Relaxed crystal structures

ZnGaAlTe4 (I-4), relaxed in r2SCAN+rVV10:
{"group": "I-4", "cell": {"a": 5.987, "c": 11.802}, "sites": [["Zn", "2a", 0, 0, 0], ["Ga", "2b", 0, 0, 0.5], ["Al", "2c", 0, 0.5, 0.25], ["Te", "8g", 0.2336, 0.2635, 0.6335]]}

ZnAl2Te4 (C2/m), relaxed in r2SCAN+rVV10:
{"group": "C2/m", "cell": {"a": 14.688, "b": 8.363, "c": 7.279, "beta": 91.09}, "sites": [["Zn", "4i", 0.1729, 0, 0.1361], ["Al", "8j", 0.084, 0.2533, 0.863], ["Te", "4i", 0.176, 0, 0.7589], ["Te", "8j", 0.0897, 0.2685, 0.2268], ["Te", "4i", 0.3359, 0, 0.297]]}

ZnAl2Te4 (Pmm2), relaxed in r2SCAN+rVV10:
{"group": "Pmm2", "cell": {"a": 4.185, "b": 8.398, "c": 6.108}, "sites": [["Zn", "1a", 0, 0, 0], ["Al", "2h", 0.5, 0.2657, 0.5227], ["Te", "1c", 0.5, 0, 0.2736], ["Te", "2g", 0, 0.268, 0.788], ["Te", "1d", 0.5, 0.5, 0.2547]]}

ZnAl2Te4 (P-4m2), relaxed in r2SCAN+rVV10:
{"group": "P-4m2", "cell": {"a": 4.204, "c": 12.455}, "sites": [["Zn", "1a", 0, 0, 0], ["Al", "2f", 0.5, 0.5, 0.264], ["Te", "2g", 0, 0.5, 0.1254], ["Te", "2g", 0, 0.5, 0.619]]}

ZnAl2Te4 (C2/m), relaxed in r2SCAN+rVV10:
{"group": "C2/m", "cell": {"a": 14.611, "b": 8.385, "c": 7.539, "beta": 73.04}, "sites": [["Zn", "4i", 0.069, 0, 0.1361], ["Al", "8j", 0.1846, 0.2751, 0.8548], ["Te", "4i", 0.1217, 0, 0.7354], ["Te", "8j", 0.1291, 0.2724, 0.2233], ["Te", "4i", 0.1201, 0.5, 0.6945]]}

Zn2GaAlTe4 (I-42m), relaxed in r2SCAN+rVV10:
{"group": "I-42m", "cell": {"a": 6.589, "c": 11.524}, "sites": [["Al", "2a", 0, 0, 0], ["Ga", "2b", 0, 0, 0.5], ["Zn", "4d", 0, 0.5, 0.25], ["Te", "8i", 0.2245, 0.2245, 0.135]]}
